Relaxed surfaces of LaCa3Cu3O6Cl2 (I4mm)

Miller indices refer to the conventional cell with roughly a = 3.9 Å, c = 27.6 Å. A slab's termination, or an adsorbate's site, needn't be the most stable one. Unless it was free, the lattice is the bulk crystal's, which may come from another functional.

A (001) slab (6 Ca, 4 Cl, 6 Cu, 2 La and 12 O atoms), relaxed in r2SCAN+rVV10 with the first 10 atoms held:
30
Lattice="5.5276 0 0 0 5.5276 0 0 0 27.4164" pbc="T T F"
La 2.764 0 12.132
La 0 2.764 12.132
O 1.382 1.382 13.724
O 4.146 1.382 13.724
O 1.382 4.146 13.724
O 4.146 4.146 13.724
Cu 0 0 13.804
Cu 2.764 2.764 13.804
Ca 2.764 0 15.393
Ca 0 2.764 15.393
Cl 0 0 7.704
Cl 2.764 2.764 7.704
Ca 2.764 0 8.908
Ca 0 2.764 8.908
O 1.382 1.382 10.449
O 4.146 1.382 10.449
O 1.382 4.146 10.449
O 4.146 4.146 10.449
Cu 0 0 10.473
Cu 2.764 2.764 10.473
Cu 0 0 16.831
Cu 2.764 2.764 16.831
O 1.382 1.382 16.883
O 4.146 1.382 16.883
O 1.382 4.146 16.883
O 4.146 4.146 16.883
Ca 2.764 0 18.416
Ca 0 2.764 18.416
Cl 0 0 19.619
Cl 2.764 2.764 19.619

A (318) slab (30 Ca, 20 Cl, 30 Cu, 10 La and 60 O atoms, net moment 1.3 μB), relaxed in r2SCAN+rVV10 with the first 55 atoms held:
150
Lattice="12.3601 0 0 3.708 14.5813 0 0 0 27.1204" pbc="T T F"
Cu 1.236 1.467 11.525
Cu 12.36 9.284 11.714
Cu 8.652 12.806 11.67
Cl 3.708 6.338 11.967
O 3.09 1.341 12.136
O 9.27 1.341 12.136
Ca 7.416 2.974 12.068
O 4.326 12.521 12.224
O 10.506 12.521 12.224
Ca 14.832 14.301 12.209
Ca 9.888 7.329 12.324
O 8.034 9.044 12.285
O 14.214 9.044 12.285
La 6.18 10.814 12.266
Cl 1.236 4.093 12.471
Cu 4.944 1.048 12.688
Cu 12.36 12.386 12.833
Cu 3.708 8.865 12.877
Cl 7.416 5.919 13.129
Ca 11.124 2.555 13.231
O 0.618 0.922 13.299
O 6.798 0.922 13.299
O 5.562 8.625 13.448
O 11.742 8.625 13.448
La 9.888 10.394 13.429
O 8.034 12.102 13.387
O 14.214 12.102 13.387
Ca 6.18 13.882 13.372
Ca 13.596 6.91 13.486
Cl 4.944 3.674 13.634
Cu 8.652 0.629 13.85
Cu 7.416 8.446 14.04
Cu 3.708 11.967 13.995
Cl 11.124 5.5 14.292
Ca 2.472 2.136 14.394
O 4.326 0.503 14.462
O 10.506 0.503 14.462
O 5.562 11.683 14.55
O 11.742 11.683 14.55
Ca 9.888 13.463 14.534
Ca 4.944 6.491 14.649
O 3.09 8.206 14.61
O 9.27 8.206 14.61
La 13.596 9.975 14.591
Cl 8.652 3.255 14.797
Cu 12.36 0.21 15.013
Cu 11.124 8.026 15.203
Cu 7.416 11.548 15.158
Cl 2.472 5.081 15.455
O 1.854 0.084 15.625
O 8.034 0.084 15.625
Ca 6.18 1.717 15.556
O 3.09 11.263 15.712
O 9.27 11.263 15.712
Ca 13.596 13.044 15.697
Cl 11.075 5.78 7.809
Cu 4.104 2.907 8.08
Cu 6.567 0.194 8.236
O 5.078 1.362 8.159
O 11.93 10.156 8.2
Cu 13.659 10.165 8.439
Cl 2.85 4.61 8.492
Cl 4.996 7.602 8.611
Ca 10.665 8.501 8.738
O 10.872 2.583 8.81
Ca 9.166 4.032 8.787
O 9.178 10.448 8.845
La 7.365 11.974 8.802
O 5.733 13.784 8.832
Ca 12.529 0.776 8.894
O 11.748 13.851 8.855
O 2.976 10.099 9.06
Cu 6.407 2.305 9.226
Cu 4.869 10.018 9.303
Cu 13.561 13.781 9.333
La 11.044 11.703 9.666
Ca 12.505 3.827 9.792
Cl 8.54 7.086 9.772
O 9.081 13.286 9.847
Ca 3.688 0.508 9.911
O 1.825 2.127 9.865
O 8.16 2.387 9.96
Ca 2.755 8.056 10.039
O 6.645 10.127 9.987
O 15.347 13.53 9.971
Cl 6.15 4.697 10.144
Cu 9.994 1.847 10.361
Cu 4.939 13.199 10.449
Cu 8.598 9.708 10.502
Cl 12.64 6.805 10.637
O 5.52 1.749 11.045
Ca 3.715 3.407 11.044
La 14.888 11.309 11.023
Ca 7.465 0.112 11.05
O 11.76 1.726 11.101
Ca 6.186 7.715 11.086
O 10.574 9.422 11.075
O 6.772 12.929 11.121
O 12.949 12.864 11.122
O 4.362 9.437 11.236
Cl 10.085 4.559 11.371
Ca 8.722 6.078 15.83
O 6.775 7.783 15.832
O 12.978 7.939 15.792
La 4.969 9.562 15.75
Cl 12.351 2.857 16.123
Cu 7.448 14.4 16.172
Cu 11.133 11.068 16.291
Cu 2.427 7.516 16.361
Ca 9.913 1.324 16.626
Cl 6.206 4.542 16.591
O 15.4 14.341 16.679
O 9.353 14.404 16.695
O 10.435 7.389 16.839
O 6.772 10.914 16.77
O 13.004 10.978 16.843
O 4.315 7.371 16.878
Cl 3.775 2.402 17.038
Ca 5.035 12.606 17.096
La 8.628 9.056 17.183
Cu 11.129 14.044 17.349
Cu 14.799 10.676 17.538
Cu 6.105 7.159 17.591
Ca 1.358 0.878 17.896
O 13.015 13.828 17.893
O 6.968 13.879 17.947
Ca 3.686 5.104 17.993
Ca 12.365 5.185 17.977
O 8.011 6.74 18.039
O 4.339 10.177 18.049
O 10.624 10.375 17.986
Ca 8.602 12.036 18.035
La 12.28 8.494 18.128
Cl 9.564 3.736 18.16
O 1.961 6.802 18.166
Cu 14.825 13.717 18.422
Cu 6.104 10.126 18.676
Ca 5.056 0.426 18.827
Cu 9.731 6.684 18.789
Ca 12.159 11.931 18.899
O 10.321 13.332 18.919
O 4.166 13.695 18.903
O 5.218 6.356 19.148
La 3.557 8.264 19.143
O 14.067 9.767 19.088
O 7.851 10.108 19.056
Ca 7.102 5.09 19.228
Cl 1.626 3.474 19.296
O 11.484 6.672 19.269
Cl 5.851 2.791 19.894

A (316) slab (30 Ca, 20 Cl, 30 Cu, 10 La and 60 O atoms, net moment 2.5 μB), relaxed in r2SCAN+rVV10 with the first 57 atoms held:
150
Lattice="12.3601 0 0 4.944 14.2099 0 0 0 27.4785" pbc="T T F"
O 6.798 11.382 11.609
O 12.978 11.382 11.609
Cu 13.596 3.823 11.732
Cl 11.124 8.612 11.718
Ca 8.652 12.992 11.814
O 5.562 0.556 11.975
O 11.742 0.556 11.975
La 7.416 2.254 12.156
Cl 4.944 6.738 12.224
Cu 14.832 11.629 12.183
O 3.09 4.016 12.32
O 9.27 4.016 12.32
Ca 11.124 5.722 12.499
Cu 1.236 0.64 12.593
Ca 8.652 10.083 12.601
O 4.326 11.705 12.803
O 10.506 11.705 12.803
Cu 4.944 4.146 12.925
Cl 14.832 8.935 12.911
Ca 12.36 13.315 13.008
O 3.09 0.878 13.168
O 9.27 0.878 13.168
La 11.124 2.576 13.35
Cl 8.652 7.061 13.418
Cu 6.18 11.952 13.376
O 6.798 4.338 13.513
O 12.978 4.338 13.513
Ca 2.472 6.044 13.693
Cu 4.944 0.962 13.786
Ca 12.36 10.405 13.794
O 8.034 12.027 13.996
O 14.214 12.027 13.996
Cu 8.652 4.468 14.118
Cl 6.18 9.257 14.104
Ca 16.068 13.637 14.201
O 0.618 1.201 14.362
O 6.798 1.201 14.362
La 2.472 2.899 14.543
Cl 12.36 7.384 14.611
Cu 9.888 12.274 14.569
O 4.326 4.661 14.707
O 10.506 4.661 14.707
Ca 6.18 6.367 14.886
Cu 8.652 1.285 14.979
Ca 16.068 10.728 14.987
O 5.562 12.35 15.189
O 11.742 12.35 15.189
Cu 12.36 4.791 15.312
Cl 9.888 9.58 15.298
Ca 7.416 13.96 15.394
O 4.326 1.523 15.555
O 10.506 1.523 15.555
La 6.18 3.221 15.736
Cl 3.708 7.706 15.804
Cu 13.596 12.597 15.762
O 1.854 4.983 15.9
O 8.034 4.983 15.9
O 15.102 11.91 7.692
Cu 16.551 13.018 7.792
Cl 12.175 7.645 8.147
O 13.189 3.281 8.172
O 8.285 10.106 8.231
Ca 6.436 8.835 8.27
Cu 2.557 3.259 8.4
Ca 10.103 12.175 8.467
O 11.912 13.727 8.501
O 5.673 13.821 8.484
La 8.631 1.347 8.61
Cl 6.317 5.945 8.644
Cu 3.906 10.91 8.697
O 10.418 2.898 8.764
Ca 11.896 4.859 8.833
O 4.239 3.314 9.013
Cu 7.462 13.797 8.959
Cl 3.639 8.065 9.151
Ca 10.01 9.079 9.246
Cu 6.102 3.227 9.264
O 11.745 10.71 9.303
O 5.604 10.5 9.419
Ca 13.602 12.338 9.388
La 12.3 1.617 9.518
O 10.35 0.016 9.589
O 9.207 13.948 9.655
Cu 7.495 10.943 9.8
O 7.862 3.098 9.913
Cl 9.73 6.111 9.942
Ca 3.976 5.296 10.111
Cu 6.188 0.025 10.151
Ca 13.529 9.32 10.255
Cu 9.829 3.488 10.482
O 15.347 10.946 10.459
O 9.304 11.071 10.504
Ca 5.067 12.742 10.66
O 8.011 0.253 10.831
Cl 7.44 8.294 10.762
O 1.848 0.313 10.862
La 3.767 1.897 10.888
Cl 13.66 6.348 10.972
Cu 11.153 11.286 11.032
O 11.799 3.71 11.09
O 5.617 3.772 11.227
Ca 7.406 5.405 11.281
Cu 9.88 0.356 11.395
Ca 4.894 9.73 11.473
Ca 9.974 6.662 16.056
Cu 12.372 1.685 16.15
Ca 7.368 11.059 16.222
O 15.521 12.6 16.228
O 9.234 12.613 16.269
Ca 5.997 0.059 16.472
Cu 3.679 5.204 16.496
Cl 13.6 9.928 16.548
O 7.967 1.78 16.617
O 1.885 1.825 16.699
Cl 7.402 8.032 16.777
Cu 4.945 12.904 16.933
O 5.572 5.271 17.042
O 11.66 5.263 16.991
La 9.834 3.574 17.226
Cu 3.667 1.939 17.471
Cl 5.044 10.209 17.529
Ca 10.693 11.207 17.462
O 6.82 13.167 17.459
Cu 7.364 5.514 17.74
Ca 9.964 0.523 17.815
O 13.511 12.951 17.807
O 11.857 2.228 17.9
O 5.547 2.404 17.959
Ca 13.651 7.328 18.083
La 13.538 4.068 18.174
O 9.255 5.856 18.223
Cu 8.533 13.32 18.175
O 3.234 5.742 18.334
Ca 4.898 7.473 18.262
Cl 11.078 8.515 18.4
Ca 15.178 11.588 18.386
Cu 7.315 2.186 18.565
O 16.572 13.41 18.612
Ca 1.03 0.615 18.725
O 10.279 13.204 18.668
Cu 12.053 13.358 18.743
Cu 11.018 5.837 18.932
Cl 8.356 10.401 18.91
O 9.057 2.326 18.966
O 2.981 2.788 19.081
La 4.823 4.238 19.21
O 6.505 6.307 19.336
Ca 8.407 7.601 19.306
O 12.779 5.803 19.408
Cl 15.201 8.927 19.656

A (3 1 10) slab (30 Ca, 20 Cl, 30 Cu, 10 La and 60 O atoms, net moment 1.2 μB), relaxed in r2SCAN+rVV10 with the first 55 atoms held:
150
Lattice="12.3601 0 0 0 15.0454 0 0 0 26.7741" pbc="T T F"
Cu 6.18 6.087 11.429
Cu 2.472 2.843 11.535
Cl 11.124 14.836 11.554
Ca 7.416 11.598 11.657
O 5.562 9.885 11.751
O 11.742 9.885 11.751
La 3.708 8.119 11.869
O 1.854 6.414 11.959
O 8.034 6.414 11.959
O 4.326 3.015 12.135
O 10.506 3.015 12.135
Ca 0 4.638 12.082
Ca 8.652 1.382 12.193
Cu 1.236 10.11 12.328
Cl 4.944 13.066 12.351
Cu 9.888 6.595 12.556
Cl 2.472 0.298 12.681
Cu 6.18 3.351 12.661
Ca 11.124 12.106 12.784
O 3.09 10.393 12.878
O 9.27 10.393 12.878
La 7.416 8.627 12.996
O 5.562 6.922 13.086
O 11.742 6.922 13.086
Ca 3.708 5.145 13.209
Ca 0 1.89 13.319
O 1.854 3.523 13.262
O 8.034 3.523 13.262
Cu 4.944 10.617 13.455
Cl 8.652 13.574 13.478
Cu 1.236 7.103 13.682
Cl 6.18 0.806 13.808
Cu 9.888 3.858 13.788
Ca 2.472 12.613 13.911
O 0.618 10.901 14.005
O 6.798 10.901 14.005
La 11.124 9.135 14.123
O 3.09 7.429 14.213
O 9.27 7.429 14.213
Ca 7.416 5.653 14.335
Ca 3.708 2.398 14.446
O 5.562 4.031 14.388
O 11.742 4.031 14.388
Cu 8.652 11.125 14.582
Cl 0 14.081 14.605
Cu 4.944 7.61 14.809
Cl 9.888 1.314 14.935
Cu 1.236 4.366 14.915
Ca 6.18 13.121 15.038
O 4.326 11.408 15.132
O 10.506 11.408 15.132
La 2.472 9.642 15.25
O 0.618 7.937 15.34
O 6.798 7.937 15.34
Ca 11.124 6.161 15.462
O 9.444 8.382 7.747
Cu 11.162 8.525 8.023
Cl 2.625 11.151 8.039
O 6.3 2.737 8.128
Cu 7.827 3.832 8.138
Cu 5.352 1.183 8.189
Cl 0.012 13.549 8.215
Ca 8.157 9.996 8.305
O 6.701 8.177 8.45
La 4.885 6.684 8.509
O 0.471 8.749 8.626
O 9.296 4.795 8.692
O 3.256 4.905 8.674
Cl 4.12 14.566 8.737
Ca 1.416 3.369 8.833
Cu 2.368 8.758 8.849
Ca 10.359 0.231 8.92
O 12.081 1.645 8.883
Cl 6.134 11.603 9.128
Cu 11.102 4.93 9.179
Cu 7.593 1.81 9.305
La 8.58 6.961 9.367
Ca 0.277 10.898 9.379
O 4.143 8.617 9.535
O 6.608 5.443 9.665
O 0.524 5.26 9.789
Cl 9.855 11.915 9.849
O 3.048 2.078 9.921
Ca 4.923 3.671 9.852
Ca 1.337 0.42 9.97
O 9.367 1.913 10.034
Cu 6.109 9.051 10.044
Cu 2.466 5.605 10.25
Cl 7.488 14.552 10.313
Cu 11.222 2.432 10.403
Ca 3.757 11.05 10.485
La 0.063 7.575 10.649
O 8.135 9.297 10.589
O 1.908 9.421 10.747
Ca 8.692 4.129 10.948
O 4.298 5.92 10.895
O 10.487 5.985 10.888
O 0.633 2.538 11.145
O 6.741 2.501 11.08
Cu 9.95 9.571 11.105
Ca 4.953 0.855 11.193
Cl 1.397 12.658 11.24
Ca 7.551 2.803 15.502
O 3.117 4.543 15.547
O 9.32 4.523 15.515
Cu 12.321 11.72 15.693
Cl 3.721 14.7 15.679
Cu 8.656 8.183 15.897
Cu 5.002 4.794 16.043
Cl 1.423 1.882 16.144
O 1.856 11.901 16.199
O 7.95 11.865 16.164
O 4.29 8.363 16.366
O 10.524 8.369 16.422
O 6.871 4.813 16.502
O 0.568 4.923 16.558
La 6.159 10.23 16.629
Ca 11.076 3.381 16.703
Ca 2.557 6.753 16.755
Cl 7.095 0.19 16.886
Cu 3.632 12.157 16.897
Cu 12.319 8.666 17.125
Ca 1.177 14.199 17.083
Ca 9.816 14.16 17.074
Cu 8.659 5.274 17.175
O 5.506 12.566 17.33
O 11.859 12.527 17.438
O 8.144 9.005 17.53
La 9.816 10.888 17.512
O 1.864 9.212 17.58
O 10.562 5.641 17.7
Ca 6.104 7.326 17.738
Ca 2.6 4.057 17.84
O 4.542 5.44 17.76
Cu 7.251 12.696 18.049
Cl 8.652 2.787 18.232
Cu 0.008 5.803 18.194
Cu 3.625 9.306 18.21
Cl 11.578 0.802 18.26
Ca 4.661 14.363 18.299
O 2.745 13.163 18.375
La 1.074 11.184 18.544
O 9.011 12.771 18.524
Ca 9.643 7.528 18.566
O 5.368 9.334 18.593
O 11.6 9.698 18.604
Cl 4.48 2.13 18.733
Ca 6.404 4.354 18.666
O 1.711 5.891 18.678
O 7.82 6.136 18.673

A (3 1 10) slab (30 Ca, 20 Cl, 30 Cu, 10 La and 60 O atoms, net moment 0.5 μB), relaxed in r2SCAN+rVV10 with the first 57 atoms held:
150
Lattice="12.3601 0 0 0 15.0454 0 0 0 26.8033" pbc="T T F"
Ca 3.708 6.013 11.323
O 1.854 4.3 11.417
O 8.034 4.3 11.417
La 0 2.535 11.535
O 4.326 0.829 11.625
O 10.506 0.829 11.625
Ca 8.652 14.098 11.748
O 0.618 12.476 11.801
O 6.798 12.476 11.801
Ca 4.944 10.843 11.859
Cu 9.888 4.525 11.994
Cl 1.236 7.481 12.018
Cu 6.18 1.01 12.222
Cl 11.124 9.759 12.347
Cu 2.472 12.811 12.328
O 5.562 4.808 12.544
O 11.742 4.808 12.544
Ca 7.416 6.521 12.45
La 3.708 3.042 12.662
O 1.854 1.337 12.752
O 8.034 1.337 12.752
O 4.326 12.984 12.928
O 10.506 12.984 12.928
Ca 0 14.606 12.875
Ca 8.652 11.351 12.986
Cu 1.236 5.033 13.121
Cl 4.944 7.989 13.145
Cu 9.888 1.518 13.349
Cl 2.472 10.266 13.474
Cu 6.18 13.319 13.455
Ca 11.124 7.029 13.577
O 3.09 5.316 13.671
O 9.27 5.316 13.671
La 7.416 3.55 13.789
O 5.562 1.845 13.879
O 11.742 1.845 13.879
Ca 3.708 0.068 14.002
Ca 0 11.858 14.113
O 1.854 13.492 14.055
O 8.034 13.492 14.055
Cu 4.944 5.54 14.248
Cl 8.652 8.497 14.272
Cu 1.236 2.026 14.476
Cl 6.18 10.774 14.601
Cu 9.888 13.827 14.582
Ca 2.472 7.536 14.704
O 0.618 5.824 14.798
O 6.798 5.824 14.798
La 11.124 4.058 14.916
O 3.09 2.352 15.006
O 9.27 2.352 15.006
Ca 7.416 0.576 15.129
Ca 3.708 12.366 15.24
O 5.562 13.999 15.182
O 11.742 13.999 15.182
Cu 8.652 6.048 15.375
Cl 0 9.004 15.398
Cl 8.517 7.622 7.798
O 3.297 2.576 8.099
La 1.291 1.064 8.223
O 9.348 3.104 8.206
Cu 1.046 9.629 8.163
Ca 4.735 4.39 8.284
O 12.004 14.319 8.352
O 5.766 14.37 8.417
Cl 12.034 8.042 8.469
O 2.029 11.093 8.5
Cu 11.114 3.083 8.564
Ca 6.665 9.555 8.644
O 8.388 10.94 8.597
Ca 10.076 12.719 8.566
Cl 2.489 5.92 8.683
Cu 7.515 14.381 8.853
Cu 3.791 11.153 9.032
O 6.622 3.271 9.128
Ca 8.568 5.005 9.064
La 4.972 1.263 9.178
O 0.525 3.064 9.153
O 2.91 14.86 9.354
Ca 1.205 12.989 9.465
O 9.271 14.68 9.454
O 5.596 11.287 9.63
O 11.668 11.403 9.636
Cu 2.443 3.49 9.658
Cl 6.066 6.485 9.685
Ca 9.982 9.757 9.716
Cu 11.157 0.003 9.912
La 8.645 1.981 10.104
Cu 7.506 11.83 10.064
Ca 0.057 5.512 10.215
Cl 3.729 8.789 10.203
O 4.278 3.839 10.413
O 10.586 3.92 10.377
Ca 4.99 13.48 10.454
O 6.832 0.345 10.626
O 0.585 0.373 10.557
Ca 1.324 10.355 10.832
O 3.113 11.985 10.768
O 9.28 11.983 10.816
Cu 6.165 3.991 10.862
Cl 9.929 6.994 10.911
Cu 2.463 0.488 11.099
Cl 7.477 9.211 11.301
Cu 11.125 12.253 11.255
Cu 4.937 2.568 15.557
Ca 6.076 8.081 15.699
Cu 1.262 14.329 15.695
Cl 9.697 11.227 15.8
O 10.499 6.256 15.856
O 4.377 6.362 15.894
O 6.759 2.819 16.075
O 0.678 2.863 16.064
La 2.482 4.668 16.127
O 9.198 14.325 16.228
O 3.147 14.456 16.165
Ca 7.312 12.877 16.304
Ca 11.322 1.194 16.612
Cu 12.273 6.491 16.563
Cl 3.677 9.316 16.604
Cu 8.658 2.992 16.799
Cu 4.955 14.785 16.842
O 1.753 6.978 16.937
Ca 9.781 8.556 16.975
Cl 1.326 11.74 16.994
O 8.149 6.7 17.119
O 4.42 3.384 17.199
La 6.185 5.072 17.208
O 10.743 3.591 17.336
O 6.871 0.054 17.355
Ca 2.496 1.771 17.359
Ca 11.186 13.343 17.441
O 0.828 14.993 17.431
Cu 3.512 7.109 17.755
Cu 8.683 0.159 17.871
Cu 0.128 3.859 17.949
Cl 4.919 12.274 17.873
Ca 0.763 8.75 18.001
O 11.365 7.329 18.092
Cl 7.014 9.317 18.194
Ca 6.005 1.903 18.274
O 7.891 3.921 18.33
La 9.777 5.427 18.275
Ca 2.683 13.887 18.293
O 10.383 0.144 18.375
O 4.146 0.574 18.376
O 1.913 3.895 18.386
Cu 5.713 7.726 18.811
Cl 11.07 10.502 18.777
Cu 3.266 5.017 18.969
O 4.776 6.155 18.965

A (116) slab (18 Ca, 12 Cl, 18 Cu, 6 La and 36 O atoms, net moment 1.5 μB), relaxed in r2SCAN+rVV10 with the first 37 atoms held:
90
Lattice="5.5276 0 0 0 16.0287 0 0 0 29.8318" pbc="T T F"
Cl 2.764 11.066 12.041
Cu 2.764 5.677 12.069
Ca 2.764 0.064 12.232
O 1.382 2.208 12.551
O 4.146 2.208 12.551
La 0 4.285 12.91
Cl 0 9.405 13.045
Cu 0 14.885 12.962
O 1.382 6.419 13.235
O 4.146 6.419 13.235
Ca 2.764 8.504 13.589
Cu 2.764 2.854 13.775
Ca 2.764 13.514 13.791
O 1.382 15.523 14.191
O 4.146 15.523 14.191
Cu 0 7.107 14.434
Cl 0 12.496 14.406
Ca 0 1.494 14.597
O 1.382 3.638 14.916
O 4.146 3.638 14.916
Cu 2.764 0.286 15.327
La 2.764 5.715 15.275
Cl 2.764 10.835 15.41
O 1.382 7.849 15.6
O 4.146 7.849 15.6
Ca 0 9.933 15.955
Cu 0 4.284 16.14
Ca 0 14.943 16.156
O 1.382 0.924 16.556
O 4.146 0.924 16.556
Cu 2.764 8.536 16.799
Cl 2.764 13.926 16.771
Ca 2.764 2.924 16.962
O 1.382 5.067 17.281
O 4.146 5.067 17.281
La 0 7.145 17.64
Cu 0 1.715 17.693
Cl 0.824 10.342 7.257
O 4.41 15.69 7.937
La 5.466 1.618 8.12
Cl 5.469 6.703 8.409
Cu 5.374 11.768 8.499
O 4.137 3.463 8.647
O 1.408 3.521 8.663
Ca 2.756 5.415 8.831
Cu 2.86 16.011 8.856
Ca 2.642 10.989 9.17
O 4.155 12.554 9.646
Cu 0 4.29 9.667
O 1.29 12.657 9.672
O 1.392 0.633 9.822
Ca 5.426 14.681 9.764
O 4.214 0.821 10.322
La 2.764 2.744 10.454
Cl 2.738 8.111 10.467
Cu 2.727 13.488 10.614
O 1.351 5.036 10.884
O 4.144 5.001 10.872
Ca 5.519 7.001 11.169
Cu 0.048 1.402 11.428
Ca 5.509 12.208 11.552
O 4.126 14.126 11.841
O 1.4 14.148 11.875
Cl 5.523 12.279 17.612
O 4.196 9.282 17.896
O 1.389 9.258 18.016
Ca 2.758 11.278 18.208
Cu 2.809 5.769 18.469
Ca 2.755 0.363 18.557
O 1.387 2.312 18.864
O 4.122 2.311 18.873
Cu 5.504 10.023 19.156
Cl 5.501 15.185 19.26
Ca 0.003 4.412 19.355
O 1.421 6.456 19.469
O 4.158 6.716 19.825
Cu 2.741 3.051 20.026
O 4.065 10.855 20.093
O 1.406 10.978 20.137
La 2.691 8.675 20.206
Ca 5.41 12.582 20.552
Ca 5.479 1.951 20.924
Cu 0.09 7.207 20.901
O 1.349 3.766 21.049
O 4.098 3.824 21.025
Cl 2.722 0.535 21.306
Cu 2.616 11.776 21.286
Ca 2.634 5.491 21.522
O 1.618 7.617 21.831
Cl 3.681 13.072 22.577
